Relaxed structures: Al3Hf on amorphous HfO2

The learned potential PET-MAD made the oxide and the electrode by melting and quenching. DFT then relaxed the atoms toward forces of 0.1 eV/Å.

A periodic stack of oxide and electrode (Al50Hf59O84), relaxed in r2SCAN:
193
Lattice="10.5 0 0 0 10.5 0 0 0 26.5883" pbc="T T T"
O 9.089 3.231 0.094
Hf 4.147 5.841 0.143
Hf 5.615 0.29 0.323
O 1.474 2.336 0.841
O 7.134 9.345 0.857
Hf 7.077 7.187 0.959
O 0.321 7.899 1.103
O 9.232 0.951 1.512
O 0.79 4.82 1.548
O 5.737 5.814 1.54
O 3.603 4.447 1.612
O 3.364 7.027 1.718
O 4.759 9.635 1.806
O 1.982 10.018 1.796
Hf 10.484 9.797 1.895
O 6.128 1.312 2.081
O 8.694 6.638 2.193
Hf 2.132 3.427 2.469
Hf 0.156 6.425 2.51
Hf 3.247 8.823 2.812
O 6.6 7.79 2.907
Hf 6.819 9.793 2.93
Hf 4.43 5.684 3.144
O 8.908 9.087 3.123
Hf 9.174 2.072 3.288
O 3.087 1.892 3.448
O 1.318 7.773 3.564
O 0.076 0.385 3.659
Hf 5.077 1.943 3.66
O 0.491 3.116 3.658
O 5.403 3.969 3.807
O 7.851 0.811 4.059
O 8.147 3.58 4.123
O 2.738 4.804 4.055
Hf 8.195 7.303 4.201
O 4.187 7.398 4.247
O 5.264 10.489 4.247
O 9.776 5.832 4.287
O 2.498 9.831 4.622
Hf 1.52 1.175 4.936
O 7.299 9.058 5.067
O 6.675 6.256 5.159
Hf 9.159 10.208 5.268
O 9.92 1.913 5.417
Hf 9.885 4.077 5.388
O 9.79 8.261 5.43
Hf 1.321 8.411 5.491
Hf 6.559 4.221 5.562
O 5.719 2.137 5.688
O 2.434 2.488 6.066
Hf 2.677 4.4 6.118
Hf 6.091 10.479 6.109
Hf 4.875 7.197 6.196
O 4.655 5.067 6.259
O 0.838 4.932 6.395
O 0.683 10.304 6.372
O 2.617 7.183 6.456
O 8.346 4.293 6.625
O 7.997 0.265 6.827
O 5.008 9.034 6.792
Al 5.47 2.389 7.722
Al 0.595 10.387 8.34
Hf 2.125 6.802 8.429
Al 8.487 0.496 8.545
Hf 7.849 3.756 8.516
Hf 4.834 5.131 8.525
Al 4.368 0.359 8.947
Al 7.141 6.787 8.968
Al 10.364 2.54 9.202
Al 2.134 4.189 9.423
Al 10.034 5.313 9.633
Al 4.415 7.696 9.826
Hf 9.428 8.305 9.883
Al 6.712 9.457 9.945
Al 2.169 9.231 10.132
Al 4.434 2.833 10.204
Al 6.817 1.611 10.268
Hf 1.986 1.575 10.644
Al 6.532 4.683 10.859
Al 10.039 0.445 11.066
Al 1.231 6.77 11.118
Hf 4.634 0.016 11.762
Hf 8.784 3.137 11.805
Hf 3.744 5.069 11.838
Hf 6.491 7.429 11.866
Al 0.979 4.107 12.173
Al 9.233 6.027 12.179
Al 3.544 8 12.437
Al 5.842 2.678 12.589
Al 10.023 8.708 12.573
Hf 7.669 10.454 12.562
Al 1.851 10.276 12.931
Al 3.236 2.349 13.055
Al 10.092 1.438 13.608
Hf 6.891 5.109 13.697
Hf 1.359 6.9 13.866
Al 5.776 8.897 14.102
Al 4.304 6.342 14.253
Al 8.414 7.599 14.406
Al 5.263 0.922 14.514
Al 7.649 2.468 14.452
Hf 9.817 4.36 14.607
Al 2.231 4.339 14.669
Al 1.7 1.652 15.276
Hf 3.165 9.15 15.253
Hf 0.094 9.521 15.285
Hf 4.824 3.617 15.445
Al 7.907 10.367 15.398
Al 0.128 6.634 16.293
Hf 6.099 6.952 16.251
Al 9.558 2.019 16.401
Al 7.439 4.338 16.456
Al 3.154 6.447 16.643
Al 5.673 9.684 16.847
Al 3.933 1.145 17
Al 8.491 8.237 17.053
Al 6.602 1.853 17.416
Al 2.608 3.565 17.566
Al 9.851 4.336 17.745
Al 1.329 0.709 17.791
Al 9.192 0.059 17.984
Al 5.188 5.076 17.974
Al 0.618 8.598 18.127
Al 3.334 9.113 18.128
Al 1.294 5.997 18.583
Al 7.888 6.107 18.562
Al 5.411 7.906 19.021
O 6.282 1.837 19.325
O 8.764 0.232 19.747
Hf 4.65 3.049 19.803
O 6.456 9.027 20.085
O 0.892 5.592 20.327
Hf 1.64 3.528 20.361
O 7.961 6.587 20.366
O 3.379 4.622 20.544
Hf 6.919 0.408 20.581
O 5.263 6.922 20.556
Hf 0.107 0.15 20.658
O 3.193 2.1 20.902
O 0.255 2.152 20.98
O 1.995 10.097 21.203
O 5.805 4.074 21.289
Hf 9.724 6.136 21.294
O 10.292 8.57 21.464
Hf 6.802 7.782 21.695
O 9.147 4.279 21.906
Hf 4.434 5.635 21.852
O 5.384 0.594 22.05
O 7.704 1.702 21.965
Hf 1.75 8.297 22.197
Hf 3.43 0.602 22.278
O 2.741 6.571 22.402
O 7.516 9.613 22.431
Hf 7.307 3.582 22.455
O 1.444 3.736 22.538
O 10.137 0.463 22.689
O 8.442 7.174 22.867
Hf 10.299 2.565 23.027
O 0.321 6.435 23.004
O 3.486 9.152 22.964
O 5.468 7.244 23.142
Hf 9.398 9.108 23.404
O 3.88 4.526 23.5
Hf 6.902 0.761 23.795
Hf 1.863 5.271 23.841
O 5.923 2.641 23.896
O 0.963 8.901 23.882
O 7.492 4.873 23.987
O 2.959 1.432 24.056
O 8.452 2.438 24.182
O 10.324 4.272 24.376
Hf 9.192 6.083 24.554
Hf 4.421 8.334 24.603
O 8.468 10.351 24.727
Hf 4.136 3.034 24.836
O 5.559 10.052 24.892
O 0.467 1.919 25.086
O 9.533 7.976 25.14
O 2.974 6.867 25.201
O 2.486 4.113 25.554
Hf 7.313 3.767 25.659
O 0.617 6.037 25.664
Hf 1.08 8.077 25.805
O 2.815 9.391 25.751
Hf 2.095 0.777 26.046
O 5.337 4.216 26.008
Hf 9.202 1.196 26.054
O 7.033 1.573 26.052
O 5.453 7.339 26.102
O 8.018 5.734 26.245
Hf 0.522 3.882 26.305
O 4.008 1.512 26.419
O 0.258 10.196 26.397

A periodic stack of oxide and electrode (Al50Hf59O84), relaxed in r2SCAN:
193
Lattice="10.5 0 0 0 10.5 0 0 0 26.4335" pbc="T T T"
Hf 8.011 7.211 0.051
O 1.135 1.343 0.171
O 6.979 9.303 0.275
Hf 7.943 0.563 0.448
Hf 5.649 3.459 0.445
O 4.818 1.519 0.511
O 9.675 8.448 0.473
O 4.172 9.315 0.869
O 7.387 2.423 0.974
O 1.337 6.131 1.024
Hf 2.807 7.767 1.013
O 9.567 0.386 1.63
O 4.242 3.514 1.945
O 7.151 7.295 1.911
O 2.614 0.85 2.027
O 9.721 3.579 2.019
O 4.417 7.038 2.019
Hf 5.727 8.838 2.022
Hf 0.645 1.726 2.069
O 6.435 4.558 2.108
O 6.658 0.196 2.277
O 1.777 8.809 2.41
Hf 10.208 8.801 2.46
Hf 4.537 1.443 2.589
Hf 0.475 5.125 2.636
O 9.717 6.794 2.728
Hf 7.916 3.385 2.943
Hf 4.65 5.246 2.992
O 1.437 3.305 3.082
O 2.523 5.622 3.436
O 8.558 9.079 3.44
O 4.412 10.037 3.441
O 0.613 0.6 3.772
Hf 7.797 7.024 3.858
O 6.061 2.002 3.961
O 8.688 1.844 4.096
Hf 2.386 10.052 4.107
Hf 7.445 0.166 4.241
O 8.338 4.928 4.169
O 6.357 8.641 4.234
O 3.282 1.847 4.279
O 5.855 6.116 4.386
O 0.646 8.436 4.573
O 4.425 4.01 4.675
O 0.485 5.153 4.759
Hf 2.359 3.701 4.9
O 3.239 8.231 4.881
Hf 1.876 6.774 5.086
O 8.891 7.293 5.539
Hf 10.177 1.404 5.553
Hf 4.791 1.931 5.718
Hf 4.957 8.945 5.695
O 8.953 10.28 5.677
O 3.602 0.019 5.9
O 6.213 0.286 5.947
O 3.014 5.468 6.074
Hf 5.173 5.334 6.172
Hf 9.285 5.301 6.163
O 1.077 10.308 6.211
O 9.606 3.267 6.37
Hf 10.118 8.745 6.414
O 7.256 5.467 6.622
O 5.73 3.382 6.766
O 0.653 6.827 6.779
O 4.915 7.303 6.819
Al 2.457 0.186 7.303
Al 6.336 0.053 7.856
Al 2.672 2.771 7.902
Al 10.389 2.843 8.009
Al 7.185 5.834 8.371
Al 7.789 8.491 8.412
Al 5.467 3.111 8.494
Al 1.187 6.49 8.497
Al 9.024 0.453 8.628
Hf 5.054 7.898 8.883
Al 9.427 5.412 9.424
Hf 4.121 0.511 9.523
Al 3.588 5.402 9.52
Al 2.243 8.89 9.472
Al 6.919 1.708 10.049
Hf 10.014 8.544 9.99
Al 0.891 0.9 10.141
Hf 1.249 3.9 10.123
Al 9.161 2.851 10.553
Al 4.042 3.058 10.677
Al 6.574 9.656 10.677
Hf 6.552 4.439 10.756
Al 7.565 7.181 10.791
Al 1.301 6.683 11.243
Al 9.01 0.309 11.469
Al 4.848 6.542 11.694
Al 4.075 9.182 11.702
Al 2.773 1.349 12.129
Al 9.912 4.858 12.053
Hf 1.179 9.548 12.304
Hf 5.582 1.155 12.612
Hf 2.636 4.502 12.627
Hf 0.208 2.206 12.924
Al 9.596 7.599 12.865
Al 7.95 3.113 13.056
Al 7.325 5.942 13.14
Al 6.33 8.632 13.147
Al 2.678 7.456 13.283
Al 5.318 4.005 13.439
Al 9.39 10.08 14.082
Al 3.368 2.191 14.49
Hf 3.804 9.764 14.595
Hf 4.919 6.615 14.731
Hf 9.826 5.383 14.817
Al 1.157 0.488 14.994
Al 6.881 10.363 14.994
Al 2.134 5.727 15.05
Al 5.912 2.223 15.327
Hf 7.952 7.678 15.39
Al 7.081 4.591 15.454
Hf 0.69 8.102 15.487
Hf 8.775 2.001 15.608
Al 1.115 3.22 15.64
Hf 4.048 4.279 16.509
Al 9.507 9.902 16.743
Al 5.551 8.732 16.758
Al 3.18 7.467 16.863
Al 4.421 0.837 17.061
Al 9.056 4.156 17.256
Al 2.139 9.994 17.34
Al 1.247 5.426 17.423
Al 6.311 6.05 17.474
Al 9.505 6.75 17.555
Al 0.175 1.599 17.732
Al 7.05 0.275 17.753
Hf 6.143 3.04 18.239
O 10.047 1.877 19.412
Al 3.227 4.556 19.456
O 7.423 10.233 19.56
Hf 3.417 1.236 19.763
O 5.133 2.356 19.921
Hf 8.635 5.177 19.927
O 2.388 3.035 20.083
Hf 8.155 1.544 20.174
O 7.46 3.511 20.285
O 4.757 4.9 20.439
O 2.43 5.794 20.623
O 5.216 7.807 20.614
O 1.529 0.571 20.873
O 10.375 4.52 20.857
O 7.898 6.65 20.911
Hf 6.012 9.578 20.928
O 4.292 10.405 20.877
Hf 0.673 2.488 21.063
O 10.376 7.659 21.356
Hf 5.62 3.43 21.641
Hf 4.111 6.578 21.588
O 6.873 1.134 21.765
O 9.417 1.652 21.887
Hf 0.876 6.028 21.942
Hf 0.883 9.43 21.888
O 2.369 7.984 22.169
O 4.14 2.477 22.454
Hf 8.503 7.55 22.598
O 6.806 8.972 22.709
O 4.666 4.951 22.898
O 9.587 9.415 22.896
O 1.312 2.744 22.951
O 9.613 5.795 23.13
O 7.063 3.342 23.247
Hf 8.029 1.559 23.432
O 2.027 5.345 23.492
O 7.087 6.159 23.53
O 4.564 7.493 23.486
O 1.396 10.033 23.728
Hf 3.141 3.505 23.787
Hf 2.813 8.386 24.207
Hf 8.339 4.732 24.319
O 0.774 7.522 24.315
O 9.289 2.953 24.383
Hf 5.341 5.876 24.614
O 8.387 8.225 24.716
Hf 6.127 9.184 24.658
Hf 0.624 2.059 24.791
O 4.207 9.815 24.753
O 6.945 0.582 24.865
O 2.808 1.811 24.851
Hf 10.261 9.189 24.957
O 9.493 0.593 25.191
O 4.392 4.162 25.393
Hf 1.028 5.799 25.433
O 1.166 3.85 25.46
O 3.046 6.823 25.592
O 6.027 7.41 25.726
O 6.859 4.894 25.803
O 9.414 5.789 25.832
O 1.893 9.182 26.065
Hf 3.091 0.464 26.322

A periodic stack of oxide and electrode (Al50Hf59O84), relaxed in r2SCAN:
193
Lattice="10.5 0 0 0 10.5 0 0 0 26.3294" pbc="T T T"
Hf 1.077 4.628 0.134
O 1.084 0.987 0.2
O 7.83 3.191 0.267
Hf 6.058 9.586 0.641
O 9.815 6.071 0.774
O 4.919 2.716 1.117
O 10.409 3.364 1.115
O 7.277 5.698 1.064
O 1.919 6.287 1.101
Hf 0.394 8.091 1.114
O 2.657 3.698 1.316
O 4.517 6.239 1.287
O 7.508 8.192 1.339
O 3.984 0.308 1.424
Hf 6.794 1.983 1.423
O 9.777 9.815 1.394
O 1.97 9.304 1.634
Hf 10.444 1.256 1.859
Hf 8.763 4.471 1.866
O 7.193 0.092 2.046
O 5.171 8.628 2.319
O 8.684 2.351 2.528
Hf 6.207 6.77 2.488
Hf 3.562 2.143 2.602
Hf 3.151 5.578 2.806
O 1.608 1.462 2.931
O 10.348 7.91 3.029
Hf 3.428 9.466 3.03
Hf 8.484 9.29 3.06
O 6.31 2.534 3.32
O 7.204 5.002 3.449
O 2.859 7.542 3.368
O 3.969 3.785 3.62
O 9.68 4.92 3.62
O 9.771 0.298 3.763
O 7.564 7.651 3.839
O 4.228 0.613 4.022
O 4.902 6.113 3.97
O 1.646 5.534 4.277
Hf 8.052 1.756 4.433
O 1.827 9.62 4.511
O 7.315 10.443 4.613
Hf 5.753 4.095 4.653
Hf 1.251 7.635 4.673
Hf 8.434 6.08 4.933
Hf 0.871 0.848 5.09
O 9.841 2.346 5.213
Hf 0.358 4.138 5.246
O 1.879 2.581 5.289
O 9.9 7.553 5.611
Hf 5.524 0.406 5.681
O 6.561 2.372 5.709
O 6.7 5.579 5.939
O 5.286 8.851 6.013
O 4.313 4.656 6.079
O 9.371 4.921 6.218
Hf 4.616 6.846 6.18
O 2.621 7.467 6.235
O 4.012 1.492 6.567
Hf 3.104 3.315 6.796
Al 8.983 8.294 6.989
O 1.348 4.348 7.074
Al 7.079 6.114 7.731
Al 0.706 10.216 7.938
Hf 6.354 8.842 7.979
Al 8.493 0.179 8.053
Al 2.61 7.847 8.055
Hf 3.486 0.462 8.294
Al 1.026 4.227 8.814
Al 6.085 1.349 9.022
Hf 4.627 6.41 9.286
Al 9.019 5.289 9.442
Al 6.447 4.205 9.477
Al 3.779 3.393 9.571
Al 9.255 8.373 9.581
Al 8.451 2.477 9.843
Al 1.605 1.746 9.925
Al 4.674 9.087 10.207
Al 9.957 0.341 10.449
Hf 1.812 9.196 10.487
Al 7.327 10.21 10.524
Al 2.28 5.599 10.747
Al 6.804 7.314 11.043
Hf 4.021 1.079 11.227
Hf 0.08 3.855 11.31
Al 10.387 6.802 11.306
Hf 4.991 4.529 11.932
Al 6.472 1.999 11.979
Al 7.871 4.492 12.014
Al 4.07 7.208 11.96
Al 2.582 3.22 12.552
Hf 8.965 9.127 12.58
Hf 1.182 0.8 12.743
Al 8.992 1.691 12.665
Al 6.081 9.663 12.71
Al 3.439 9.55 12.951
Al 1.087 8.372 13.202
Al 1.241 5.552 13.372
Al 9.113 6.49 13.722
Hf 6.2 6.63 13.915
Al 6.698 3.529 14.233
Hf 4.482 1.481 14.275
Hf 9.775 3.762 14.521
Al 4.124 4.36 14.606
Al 7.27 0.818 14.679
Hf 3.265 7.105 14.691
Al 1.808 2.236 15.118
Al 5.063 9.227 15.1
Al 8.092 8.586 15.179
Hf 9.987 0.466 15.304
Al 2.22 9.904 15.252
Hf 0.493 7.617 15.849
Al 1.628 4.87 15.905
Al 7.403 5.313 16.233
Al 5.528 2.955 16.648
Al 8.342 2.706 16.786
Al 4.655 5.823 16.796
Al 6.272 7.955 17.105
Al 5.477 0.232 17.266
Al 9.742 5.101 17.333
Al 8.127 10.473 17.337
Al 2.931 1.034 17.375
Al 8.817 7.633 17.595
Hf 3.464 8.423 17.573
Hf 0.571 2.728 17.739
Al 0.699 9.928 17.863
Al 3.223 3.84 17.966
Al 1.541 6.326 18.172
O 3.917 3.968 19.617
O 3.652 7.99 19.62
O 0.663 6.663 19.799
O 0.452 9.859 19.785
O 0.637 2.676 19.87
O 6.143 6.078 19.905
Hf 4.032 6.023 20.204
O 8.609 8.106 20.321
Hf 0.636 4.689 20.42
O 6.339 2.68 20.503
O 5.845 9.761 20.675
Hf 7.182 4.551 20.797
Hf 0.205 1.036 20.91
Hf 6.788 7.821 20.925
Hf 10.491 8.156 20.928
O 8.794 1.109 20.959
O 9.163 4.787 20.97
O 3.066 0.871 21.101
Hf 3.688 9.349 21.09
Hf 4.367 2.889 21.255
Hf 6.83 0.887 21.414
O 2.487 5.394 21.393
O 5.175 4.674 21.892
O 4.818 7.576 21.89
O 1.867 8.732 21.887
O 7.331 6.149 22.18
O 5.157 1.491 22.45
O 0.569 4.099 22.407
O 10.424 6.848 22.595
O 0.956 1.463 22.736
O 7.084 8.762 22.776
O 9.958 9.411 22.75
O 7.554 3.711 22.878
O 3.236 3.147 22.988
O 4.064 9.748 23.11
Hf 3.037 1.034 23.187
Hf 9.395 5 23.167
O 7.5 0.79 23.329
Hf 2.127 4.922 23.396
Hf 6.174 5.111 23.657
Hf 1.058 8.226 23.8
Hf 5.347 8.398 23.772
O 2.647 6.94 23.863
Hf 8.502 9.637 24.078
O 1.704 10.27 24.325
O 9.464 3.149 24.358
O 7.965 5.689 24.617
Hf 0.336 1.677 24.667
Hf 7.6 2.34 24.68
O 0.483 5.426 24.655
O 5.209 6.58 24.657
O 5.691 3.51 24.807
O 1.685 3.132 25.103
O 9.12 0.74 25.196
O 3.649 1.255 25.168
O 3.166 4.986 25.329
O 9.706 8.229 25.307
O 6.974 8.659 25.266
Hf 3.901 3.129 25.788
O 1.794 8.247 25.801
O 4.375 8.849 25.77
Hf 3.447 6.891 25.949
O 6.466 0.876 26.019
Hf 8.199 6.971 26.089
Hf 2.655 10.187 26.201

A periodic stack of oxide and electrode (Al50Hf59O84), relaxed in r2SCAN:
193
Lattice="10.5 0 0 0 10.5 0 0 0 25.8997" pbc="T T T"
O 9.479 0.394 0.045
Hf 5.344 4.589 0.019
O 8.79 8.429 -0.001
O 4.585 0.534 0.209
Hf 3.153 7.353 0.373
Hf 7.093 7.314 0.529
Hf 3.171 2.056 0.567
O 3.734 5.492 0.95
O 1.336 1.153 0.955
O 9.038 6.062 1.042
O 7.047 10.479 0.993
O 5.202 7.982 1.072
O 9.057 2.945 1.209
O 1.401 6.518 1.431
O 6.498 5.535 1.531
O 2.983 9.091 1.464
O 0.426 9.351 1.537
Hf 7.023 2.047 1.693
O 5.13 3.062 1.73
Hf 8.962 9.649 1.841
Hf 4.99 9.886 1.823
O 2.696 3.33 2.256
Hf 9.013 4.628 2.392
O 7.667 8.171 2.426
O 3.422 0.884 2.481
Hf 2.275 5.261 2.759
Hf 1.758 10.269 2.758
O 8.561 0.793 2.932
O 7.452 3.451 3.125
O 5.823 1.106 3.22
O 0.291 4.396 3.29
Hf 5.953 5.39 3.422
O 4.046 6.115 3.393
Hf 4.14 2.528 3.597
O 4.879 9.215 3.722
O 8.021 5.707 3.819
O 9.768 9.053 3.833
O 0.741 1.112 3.975
O 2.241 9.053 4.338
Hf 7.892 7.732 4.38
O 5.47 3.819 4.602
O 1.868 6.517 4.595
O 6.029 7.027 4.638
O 2.578 3.896 4.717
Hf 9.086 0.439 4.838
Hf 0.719 2.923 4.783
Hf 3.966 7.717 4.758
O 9.25 2.546 4.967
O 7.509 9.604 5.047
Hf 5.625 0.003 5.196
O 3.942 1.278 5.225
Hf 7.411 3.36 5.326
Hf 0.614 8.233 5.271
O 9.375 7.194 5.65
O 7.052 1.457 5.83
O 10.491 9.978 6.153
Hf 2.356 5.31 6.332
O 4.74 8.968 6.261
O 3.969 6.474 6.407
O 0.465 4.323 6.51
O 8.125 4.784 6.479
Al 3.479 1.259 7.024
O 1.086 7.025 6.961
Hf 9.622 5.912 7.21
Al 0.756 0.632 7.348
Hf 6.357 1.638 7.89
Al 0.942 3.184 7.988
Al 4.588 6.253 8.134
Al 3.891 3.484 8.239
Al 7.261 4.319 8.191
Hf 5.212 9.283 8.242
Al 7.174 6.991 8.637
Al 8.054 9.72 8.629
Al 1.513 7.507 8.696
Al 9.037 2.322 9.142
Al 2.452 9.929 9.107
Al 2.369 5.194 9.602
Al 9.546 7.63 9.727
Al 0.005 0.015 9.889
Al 4.316 1.042 9.908
Al 9.882 4.918 9.869
Hf 2.02 2.575 10.582
Al 5.421 3.255 10.561
Al 3.802 7.439 10.554
Hf 7.077 0.794 10.799
Al 6.062 5.713 10.859
Al 7.121 8.419 10.908
Al 8.248 3.595 11.5
Al 4.891 9.589 11.599
Hf 1.09 7.316 11.791
Al 10.169 1.757 12.068
Al 9.565 9.531 12.19
Hf 1.959 10.437 12.193
Al 0.435 4.589 12.253
Hf 8.592 6.356 12.311
Hf 3.453 4.984 12.352
Hf 4.488 1.691 12.697
Al 5.874 6.957 13.126
Al 7.828 1.631 13.367
Hf 6.33 4.187 13.437
Al 3.268 7.522 13.408
Al 1.701 2.809 13.504
Hf 7.134 9.393 13.558
Al 4.359 9.737 14.143
Al 9.578 8.008 14.359
Hf 9.265 3.74 14.574
Al 1.512 8.903 14.562
Hf 10.216 0.57 14.728
Hf 1.221 5.846 14.713
Al 2.73 0.971 14.89
Al 4.051 3.324 14.928
Al 4.526 5.883 15.215
Hf 6.149 1.139 15.449
Hf 7.434 6.395 15.483
Al 5.697 8.466 16.094
Al 8.194 9.613 16.242
Al 0.958 3.06 16.313
Al 6.813 3.77 16.309
Al 2.959 7.764 16.646
Al 8.784 1.907 16.784
Al 9.58 5.361 16.923
Al 1.573 0.129 16.996
Al 4.139 10.39 17.013
Hf 0.137 8.224 17.067
Al 3.29 4.417 17.199
Al 4.871 2.365 17.724
Al 5.755 5.684 17.798
Al 1.411 5.873 17.939
Al 7.851 7.619 18.008
O 8.929 1.565 18.546
Al 2.333 1.803 18.882
O 10.445 8.803 19.054
Hf 10.327 0.265 19.249
O 5.373 2.173 19.486
O 5.599 5.746 19.66
O 3.86 8.203 19.709
Hf 7.314 1.626 19.833
O 1.402 5.768 19.844
O 8.118 7.813 19.803
O 7.626 3.58 19.89
Hf 3.67 6.271 20.093
Hf 10.193 7.067 20.086
O 6.137 10.156 20.281
O 3.094 0.769 20.426
O 8.675 0.036 20.534
Hf 1.365 3.882 20.807
O 3.384 4.383 20.79
Hf 4.229 9.66 20.896
Hf 4.186 2.558 21.078
Hf 7.077 4.987 21.098
O 9.14 5.636 21.088
O 0.557 0.6 21.157
Hf 7.345 8.958 21.35
O 0.678 7.821 21.554
O 7.507 1.769 21.863
O 10.247 3.114 21.901
O 6.761 6.944 22.003
O 5.641 3.624 22.055
O 3.624 6.805 22.092
Hf 9.411 1.13 22.286
O 2.43 2.776 22.41
O 2.728 9.324 22.414
Hf 2.084 0.723 22.55
O 1.366 5.164 22.536
O 5.455 9.032 22.472
O 4.294 0.968 22.558
O 8.463 9.754 22.939
O 7.804 4.407 22.987
Hf 9.736 4.94 22.962
Hf 1.87 7.404 23.055
Hf 5.399 7.074 23.506
Hf 6.786 2.702 23.583
O 10.086 6.778 23.718
O 0.373 0.72 23.782
Hf 2.686 4.265 23.991
O 8.74 2.047 24.088
O 4.426 5.338 24.126
O 6.357 0.762 24.179
Hf 4.619 10.179 24.162
O 3.856 8.133 24.505
O 2.672 0.381 24.601
O 1.995 6.022 24.815
O 6.423 8.643 24.774
Hf 7.852 10.084 24.829
O 4.144 3.09 24.998
O 10.052 4.493 24.961
O 6.542 6.072 24.965
O 1.277 8.273 25.044
O 1.658 3.088 25.3
Hf 10.153 2.509 25.524
Hf 0.936 10.167 25.525
Hf 0.026 6.545 25.635
O 6.77 3.093 25.658

A periodic stack of oxide and electrode (Al50Hf59O84), relaxed in r2SCAN:
193
Lattice="10.5 0 0 0 10.5 0 0 0 26.9217" pbc="T T T"
Hf 1.13 1.178 0.127
Hf 5.867 4.187 0.103
O 7.734 5.316 0.123
Hf 6.937 7.221 0.106
Hf 7.603 1.201 0.532
Hf 0.077 8.241 0.699
O 9.686 1.397 0.752
O 5.679 2.338 0.976
O 1.37 9.856 1.041
O 9.633 4.036 1.233
O 6.365 10.305 1.371
O 4.099 9.212 1.618
O 2.071 4.961 1.719
O 1.561 7.427 1.817
O 9.291 9.287 1.796
O 1.315 2.054 2.095
O 7.314 7.129 2.064
O 6.307 4.49 2.161
Hf 8.221 5.218 2.159
O 7.827 2.148 2.342
O 9.814 6.611 2.48
Hf 9.764 2.483 2.63
Hf 2.475 8.945 2.711
O 4.19 1.1 2.907
Hf 5.827 2.647 3.019
Hf 1.084 5.775 3.21
Hf 5.504 10.015 3.201
Hf 8.616 8.209 3.271
Hf 2.53 2.087 3.711
O 9.143 4.209 3.681
O 1.732 10.486 3.8
O 1.448 3.909 4.118
O 4.08 8.883 4.129
O 4.198 3.252 4.164
O 7.016 9.02 4.197
O 6.374 1.054 4.264
O 2.001 7.276 4.347
O 9.368 1.273 4.395
O 10.108 8.72 4.652
O 6.846 3.591 4.825
O 8.069 6.718 4.762
Hf 0.322 0.144 5.174
O 4.735 5.824 5.164
O 1.473 1.827 5.503
O 0.109 5.605 5.507
Hf 8.32 4.896 5.571
Hf 3.918 7.471 5.563
Hf 7.554 1.699 5.817
Hf 4.946 3.981 5.937
Hf 0.981 3.76 6.187
Hf 0.577 7.509 6.157
Hf 7.459 8.228 6.16
O 9.297 3.129 6.302
O 2.962 3.969 6.64
O 7.87 10.286 6.596
O 5.711 2.149 6.731
O 5.45 8.208 6.678
O 0.913 9.565 6.781
O 2.489 7.218 6.959
O 9.284 7.716 7.018
Al 6.666 5.266 7.885
Al 8.842 3.481 8.146
Al 2.988 3.923 8.526
Al 5.893 8.012 8.51
Al 1.424 9.972 8.464
Al 7.608 10.25 8.495
Hf 6.049 2.469 8.739
Al 2.626 6.664 8.707
Hf 8.64 6.96 8.79
Al 0.795 2.391 9.022
Al 3.732 0.205 9.102
Al 0.402 5.175 9.239
Al 0.792 8.007 10.247
Al 7.685 4.519 10.341
Hf 4.842 5.329 10.256
Al 4.075 8.143 10.326
Hf 8.611 1.662 10.405
Hf 5.891 10.449 10.843
Al 8.951 9.257 10.871
Hf 0.889 0.468 11.028
Al 3.442 2.198 11.014
Al 6.772 7.566 11.017
Al 0.641 3.525 11.489
Al 5.897 2.923 11.652
Hf 9.486 6.242 11.689
Al 2.11 6.014 11.823
Al 3.196 9.901 12.012
Al 8.745 3.65 12.744
Al 7.339 1.268 12.932
Al 6.758 5.568 12.861
Hf 4.723 7.63 13.087
Hf 0.627 8.407 13.219
Al 9.697 0.397 13.307
Al 1.844 1.953 13.315
Hf 4.038 4.373 13.339
Hf 7.526 8.821 13.392
Hf 4.657 1.053 13.831
Hf 0.678 4.56 14.305
Al 2.583 6.543 14.375
Al 9.119 6.725 14.54
Al 2.916 9.356 14.747
Al 6.363 3.255 14.756
Al 9.458 2.448 15.082
Al 5.574 9.133 15.384
Al 2.947 2.778 15.545
Hf 7.408 0.624 15.551
Hf 6.137 6.099 15.66
Al 9.341 9.219 15.654
Hf 0.975 0.605 15.859
Al 8.794 4.687 16.156
Hf 0.996 7.684 16.295
Al 3.924 7.517 16.514
Al 2.531 5.194 16.67
Al 4.847 1.02 16.801
Al 0.634 3.146 17.338
Al 8.659 7.179 17.278
Al 7.15 2.503 17.53
Al 4.631 3.718 17.588
Al 2.938 9.748 17.615
Al 9.306 0.978 17.671
Al 7.316 9.484 17.847
Al 7.148 4.968 18.145
Al 0.167 5.638 18.114
Al 0.296 9.484 18.334
Al 2.77 1.806 18.377
Al 4.693 6.146 18.557
Al 2.408 7.392 18.741
O 7.377 5.098 19.933
O 0.239 5.827 19.919
O 5.25 7.068 20.034
Hf 7.309 7.195 20.039
O 2.755 1.448 20.228
O 0.33 9.482 20.237
O 2.249 7.789 20.538
O 7.419 1.096 20.586
Hf 7.418 3.156 20.657
Hf 2.353 9.987 20.672
Hf 8.703 9.993 20.694
O 9.381 3.3 20.868
Hf 0.635 4.085 20.919
O 9.016 7.896 20.868
O 5.31 2.446 21.016
O 6.764 9.151 21.228
O 2.891 4.546 21.299
Hf 0.391 7.374 21.262
O 4.236 9.641 21.266
Hf 5.737 0.502 21.673
Hf 3.429 2.69 21.797
O 6.882 6.63 22.043
Hf 5.028 7.801 21.956
O 1.272 2.558 22.169
O 9.488 0.355 22.294
O 0.765 5.533 22.405
O 1.734 10.347 22.604
O 7.271 3.462 22.699
Hf 2.735 5.54 23.15
O 4.292 1.394 23.16
O 4.792 5.951 23.232
O 3.17 7.712 23.203
O 0.537 7.892 23.229
O 6.93 0.568 23.269
Hf 0.246 1.329 23.347
Hf 6.854 5.353 23.522
O 5.486 8.724 23.66
O 3.132 3.643 23.754
O 8.537 8.342 23.826
Hf 1.883 9.105 24.248
Hf 7.415 2.172 24.421
O 9.441 2.573 24.418
O 8.77 5.296 24.445
Hf 7.173 9.461 24.534
Hf 9.774 7.115 24.719
O 5.88 3.648 24.847
O 0.973 0.44 25.047
Hf 4.153 2.371 25.026
O 6.581 6.696 24.973
Hf 4.56 7.295 25.051
O 2.832 6.058 25.19
O 8.12 0.403 25.604
O 5.671 1.049 25.591
O 3.485 9.023 25.59
O 0.701 8.325 25.701
Hf 9.532 4.049 26.05
O 0.245 5.709 26.168
O 5.971 8.819 26.172
O 0.993 3.188 26.258
O 7.701 2.957 26.367
O 3.173 1.18 26.45
O 3.868 3.806 26.514
O 8.828 7.763 26.464
Hf 2.113 4.826 26.709
O 5.114 6.221 26.895
Hf 4.591 10.251 26.866
